Relaxed structures: Sr0.5Ca0.5TiO3/KTa0.25Sb0.75O3 on KTa0.5Sb0.5O3(001)

Each layer is strained to the substrate's lattice, and an alloy is one ordered cell. In a superlattice, the layers' middles were held while the interfaces relaxed.

Bulk KTa0.25Sb0.75O3, strained in its (001) plane, started from a⁻a⁻c⁻ tilts (KTa0.25Sb0.75O3), relaxed in r2SCAN:
{"group": "P4/mmm", "cell": {"a": 5.625, "c": 7.926}, "sites": [["K", "4i", 0, 0.5, 0.2513], ["O", "2g", 0, 0, 0.2505], ["O", "2h", 0.5, 0.5, 0.2505], ["O", "4j", 0.2501, 0.2501, 0], ["O", "4k", 0.2501, 0.2501, 0.5], ["Sb", "1b", 0, 0, 0.5], ["Sb", "1c", 0.5, 0.5, 0], ["Sb", "1d", 0.5, 0.5, 0.5], ["Ta", "1a", 0, 0, 0]]}

A superlattice of the two layers (6 Ca, 11 K, 72 O, 8 Sb, 7 Sr, 3 Ta and 13 Ti atoms), relaxed in r2SCAN:
120
Lattice="5.625 0 0 0 5.625 0 0 0.0001 46.4776" pbc="T T T"
Ta 5.62 0.042 0.043
Ti 2.838 2.899 0.062
O 4.188 4.216 0.106
O 0.055 0.034 2.008
K 2.814 0.021 1.996
K 0.003 2.826 1.989
O 2.76 2.777 1.986
O 4.221 4.224 3.934
Sb 0.004 0.004 3.981
O 1.405 1.407 4.007
O 4.222 1.407 3.96
Sb 2.81 2.813 3.958
O 1.406 4.224 3.976
K 2.815 0.001 5.935
O 2.828 2.823 5.941
K 5.624 2.815 5.934
O 5.615 5.619 5.953
Ta 0 0 7.926
O 1.407 1.407 7.926
O 4.219 1.407 7.926
Sb 2.813 2.813 7.926
O 1.407 4.218 7.926
O 4.218 4.219 7.926
O 0 0 9.911
K 2.813 0 9.918
K 0 2.813 9.918
O 2.812 2.813 9.912
Sb 0 0 11.889
O 1.407 1.407 11.889
O 4.218 1.407 11.889
Sb 2.813 2.813 11.889
O 1.407 4.218 11.889
O 4.218 4.218 11.889
O 0 0 13.867
K 2.813 0 13.861
K 0 2.813 13.861
O 2.813 2.813 13.867
Ta 0.003 0.001 15.844
O 1.404 1.405 15.832
Sb 2.81 2.81 15.844
O 1.404 4.215 15.844
O 4.217 1.405 15.854
O 4.217 4.215 15.865
O 0.033 0.016 17.828
O 2.763 2.785 17.827
K 5.622 2.808 17.84
K 2.809 5.62 17.821
O 4.195 4.234 19.734
O 4.19 1.373 19.798
Sb 2.818 2.805 19.797
Sb 5.618 5.615 19.8
O 1.442 1.363 19.907
O 1.434 4.242 19.853
O 2.901 2.891 21.732
O 5.505 5.582 21.735
K 5.623 2.776 21.832
Sr 2.831 5.555 21.858
O 1.493 1.365 23.557
Ti 2.795 2.661 23.728
O 1.414 4.247 23.706
Ti 0.027 5.491 23.74
O 4.225 1.451 23.834
O 4.248 4.26 23.907
Ca 0.038 2.716 25.52
O 0.223 0.173 25.608
O 2.503 2.698 25.613
Sr 2.814 5.59 25.588
O 4.376 3.992 27.19
O 4.082 1.22 27.409
Ti 5.619 0.148 27.524
Ti 2.872 2.946 27.495
O 1.578 4.322 27.63
O 1.201 1.53 27.798
Sr 2.799 0.114 29.407
O 3.164 2.881 29.401
Ca 0.026 2.999 29.392
O 5.346 5.394 29.397
O 1.292 1.523 30.992
O 1.492 4.307 31.157
Ti 0 0 31.29
Ti 2.813 2.813 31.29
O 4.133 1.319 31.422
O 4.333 4.103 31.587
O 0.278 0.189 33.188
O 2.464 2.718 33.188
Ca 5.616 2.692 33.188
Sr 2.825 5.565 33.188
O 4.333 4.103 34.789
O 4.133 1.319 34.954
Ti 0 0 35.087
Ti 2.813 2.813 35.087
O 1.492 4.307 35.219
O 1.292 1.523 35.384
Sr 2.8 0.061 36.985
Ca 0.009 2.934 36.985
O 3.161 2.907 36.985
O 5.347 5.436 36.985
O 1.234 1.503 38.566
O 1.517 4.299 38.772
Ti 0.029 0.117 38.851
Ti 2.873 2.903 38.901
O 4.108 1.262 38.985
O 4.328 4.032 39.203
O 0.254 0.243 40.784
Ca 0.029 2.677 40.805
O 2.47 2.669 40.781
Sr 2.838 5.558 40.778
O 4.412 4.096 42.39
O 4.065 1.307 42.617
Ti 0.007 5.483 42.631
Ti 2.752 2.682 42.709
O 1.537 4.389 42.724
O 1.252 1.609 42.995
Ca 5.535 2.847 44.62
O 3.064 2.954 44.585
O 5.432 5.427 44.569
Sr 2.809 5.619 44.59
O 1.378 1.39 46.268
O 4.227 1.407 46.421
O 1.377 4.175 46.374
